Relaxed structures: P63/mmc Zr(0001) on Pm-3n Cr3Si(111)

4 cells of Zr(0001) on 1 of Cr3Si(111), with [2-1-10] along [10-1]; the film is strained by −2.4% and −2.4% in the plane and +1.7% along its normal. The learned potential PET-MAD placed the film on the substrate, for up to three pairs of terminations. DFT then relaxed up to 6 Å on each side of the interface, with the rest of the substrate held and the rest of the film rigid, and the same atoms of each slab alone.

The interface (Cr27Si9Zr20), relaxed in r2SCAN+rVV10:
56
Lattice="6.3158 0 0 -3.1579 5.4696 0 0 0 38.4" pbc="T T F"
Si 3.155 5.469 7.619
Cr 3.946 0.476 8.395
Cr 1.601 1.816 8.395
Cr 3.93 3.178 8.394
Si -0.001 3.647 8.989
Cr 1.586 0.097 9.501
Cr 5.441 1.328 9.503
Cr 2.447 4.05 9.506
Si 3.159 1.825 10.293
Cr 0.795 2.3 10.883
Cr -1.565 3.633 10.885
Cr 0.769 5.009 10.883
Si 0.001 0.002 11.474
Cr 2.371 0.439 12.148
Cr 4.752 1.836 12.147
Cr 2.353 3.199 12.148
Si 0.001 3.648 12.811
Cr 0.782 1.366 13.453
Cr -2.365 4.112 13.451
Cr 1.585 5.464 13.454
Si 3.158 1.825 14.07
Cr -0.8 2.264 14.729
Cr 1.6 3.648 14.729
Cr -0.797 5.032 14.732
Si 0.002 0.002 15.409
Cr 3.947 0.48 16.047
Cr 1.602 1.813 16.049
Cr 3.929 3.177 16.049
Si 0.001 3.646 16.567
Cr -0.749 1.363 17.361
Cr 2.353 4.139 17.358
Cr -1.599 5.437 17.358
Si 3.16 1.823 18.08
Cr 0.854 2.449 18.492
Cr -1.465 3.509 18.494
Cr 0.613 4.983 18.492
Zr 1.7 0.705 20.255
Zr 4.864 1.115 20.25
Zr 2.924 3.649 20.255
Zr 0.002 3.645 20.806
Zr 3.172 1.821 22.955
Zr 0.05 1.764 23.135
Zr -1.636 4.548 23.139
Zr 1.615 4.619 23.133
Zr 1.588 0.906 25.722
Zr 4.746 0.906 25.722
Zr 0.009 3.641 25.722
Zr 3.167 3.641 25.722
Zr 0.007 1.815 28.361
Zr 3.165 1.815 28.361
Zr -1.572 4.55 28.361
Zr 1.586 4.55 28.361
Zr 1.568 0.903 30.819
Zr 4.726 0.903 30.819
Zr -0.011 3.637 30.819
Zr 3.147 3.637 30.819

The strained slab of P63/mmc Zr(0001) alone (Zr20), relaxed in r2SCAN+rVV10:
20
Lattice="6.3158 0 0 -3.1579 5.4696 0 0 0 24" pbc="T T F"
Zr 1.634 0.892 6.877
Zr 4.804 0.882 6.894
Zr 0.068 3.614 6.894
Zr 3.205 3.629 6.872
Zr -0.01 1.817 9.347
Zr 3.147 1.821 9.322
Zr -1.594 4.556 9.322
Zr 1.565 4.552 9.341
Zr 1.588 0.911 12.007
Zr 4.745 0.911 12.007
Zr 0.009 3.646 12.007
Zr 3.167 3.646 12.007
Zr 0.006 1.82 14.646
Zr 3.164 1.82 14.646
Zr -1.573 4.554 14.646
Zr 1.585 4.554 14.646
Zr 1.567 0.907 17.104
Zr 4.725 0.907 17.104
Zr -0.012 3.642 17.104
Zr 3.146 3.642 17.104

The interface (Cr27Si9Zr20), relaxed in r2SCAN+rVV10:
56
Lattice="6.3158 0 0 -3.1579 5.4696 0 0 0 35.84" pbc="T T F"
Cr 3.902 0.498 6.626
Cr 1.645 1.839 6.625
Cr 3.929 3.13 6.626
Si 0 3.646 7.093
Cr 1.58 0.12 7.663
Cr 5.423 1.306 7.664
Cr 2.475 4.045 7.668
Si 3.16 1.824 8.524
Cr 0.788 2.304 9.035
Cr -1.556 3.638 9.037
Cr 0.77 5 9.036
Si 0.001 0.002 9.652
Cr 2.367 0.433 10.325
Cr 4.759 1.834 10.324
Cr 2.35 3.205 10.324
Si 0.001 3.647 10.979
Cr 4.737 0 11.604
Cr 0.79 1.367 11.604
Cr -2.368 4.102 11.604
Si 3.158 1.823 12.246
Cr -0.784 2.276 12.888
Cr 1.58 3.655 12.889
Cr -0.795 5.01 12.891
Si 0 0.001 13.582
Cr 3.917 0.471 14.209
Cr 1.608 1.842 14.211
Cr 3.95 3.156 14.21
Si 0.001 3.646 14.802
Cr 1.663 0.01 15.447
Cr 5.476 1.435 15.449
Cr 2.336 4.025 15.447
Si 3.159 1.823 16.382
Cr 0.793 2.375 16.757
Cr -1.496 3.598 16.756
Cr 0.705 4.968 16.757
Si -3.157 5.469 17.05
Zr 1.774 0.731 18.747
Zr 4.799 1.169 18.748
Zr 2.901 3.567 18.745
Zr -0.005 3.648 19.13
Zr 3.161 1.826 21.495
Zr 0.053 1.796 21.593
Zr -1.63 4.54 21.595
Zr 1.584 4.626 21.594
Zr 1.585 0.913 24.195
Zr 4.743 0.913 24.195
Zr 0.006 3.647 24.195
Zr 3.164 3.647 24.195
Zr 0.003 1.821 26.834
Zr 3.161 1.821 26.834
Zr -1.575 4.556 26.834
Zr 1.583 4.556 26.834
Zr 1.565 0.909 29.292
Zr 4.723 0.909 29.292
Zr -0.014 3.644 29.292
Zr 3.144 3.644 29.292
